Relaxed crystal structures

Y3AlSe6 (Cmc21), relaxed in r2SCAN:
{"group": "Cmc2_1", "cell": {"a": 11.194, "b": 13.884, "c": 6.727}, "sites": [["Y", "4a", 0, 0.097, 0], ["Y", "8b", 0.1835, 0.401, 0.0966], ["Al", "4a", 0, 0.2979, 0.6363], ["Se", "4a", 0, 0.2826, 0.2836], ["Se", "4a", 0, 0.4581, 0.7775], ["Se", "8b", 0.1633, 0.0333, 0.2969], ["Se", "8b", 0.166, 0.232, 0.8114]]}

ErYAl2O6 (Pmc21), relaxed in r2SCAN:
{"group": "Pmc2_1", "cell": {"a": 7.352, "b": 5.151, "c": 5.326}, "sites": [["Er", "2a", 0, 0.2364, 0], ["Y", "2b", 0.5, 0.2631, 0.1129], ["Al", "4c", 0.2484, 0.2508, 0.558], ["O", "2a", 0, 0.3406, 0.5836], ["O", "2b", 0.5, 0.1652, 0.5362], ["O", "4c", 0.2018, 0.0455, 0.2631], ["O", "4c", 0.2939, 0.4538, 0.8537]]}

YAlSe3 (Pm), relaxed in r2SCAN:
{"group": "Pm", "cell": {"a": 7.351, "b": 3.905, "c": 10.314, "beta": 106.34}, "sites": [["Y", "1a", 0, 0, 0], ["Y", "1a", 0.0015, 0, 0.3741], ["Al", "1b", 0.2066, 0.5, 0.653], ["Al", "1b", 0.5687, 0.5, 0.0118], ["Se", "1a", 0.3549, 0, 0.5877], ["Se", "1a", 0.6374, 0, 0.1555], ["Se", "1b", 0.1247, 0.5, 0.2139], ["Se", "1b", 0.2325, 0.5, 0.8937], ["Se", "1b", 0.7428, 0.5, 0.8549], ["Se", "1b", 0.8815, 0.5, 0.5262]]}

Y4Al2O9 (P21/c), relaxed in r2SCAN0:
{"group": "P2_1/c", "cell": {"a": 7.345, "b": 10.426, "c": 11.082, "beta": 108.57}, "sites": [["Y", "4e", 0.0234, 0.0953, 0.3064], ["Y", "4e", 0.1625, 0.6211, 0.5844], ["Y", "4e", 0.3392, 0.1274, 0.938], ["Y", "4e", 0.4757, 0.6095, 0.2145], ["Al", "4e", 0.2174, 0.1803, 0.6277], ["Al", "4e", 0.346, 0.6782, 0.8855], ["O", "4e", 0.0748, 0.2351, 0.4807], ["O", "4e", 0.0775, 0.5058, 0.3933], ["O", "4e", 0.2114, 0.018, 0.6536], ["O", "4e", 0.2115, 0.7359, 0.2524], ["O", "4e", 0.2312, 0.2381, 0.2684], ["O", "4e", 0.3034, 0.5194, 0.8381], ["O", "4e", 0.3629, 0.7311, 0.0374], ["O", "4e", 0.4335, 0.2389, 0.6165], ["O", "4e", 0.4358, 0.5073, 0.6078]]}

YAlSe3 (P21/c), relaxed in r2SCAN:
{"group": "P2_1/c", "cell": {"a": 13.575, "b": 12.07, "c": 7.146, "beta": 108.78}, "sites": [["Y", "4e", 0.2538, 0.6512, 0.2047], ["Y", "4e", 0.2594, 0.0256, 0.1984], ["Al", "4e", 0.0459, 0.3349, 0.3294], ["Al", "4e", 0.5603, 0.8345, 0.228], ["Se", "4e", 0.8593, 0.3407, 0.2066], ["Se", "4e", 0.124, 0.5053, 0.3027], ["Se", "4e", 0.1044, 0.3159, 0.6788], ["Se", "4e", 0.3719, 0.8362, 0.1147], ["Se", "4e", 0.6167, 1.001, 0.4012], ["Se", "4e", 0.6223, 0.6823, 0.4494]]}
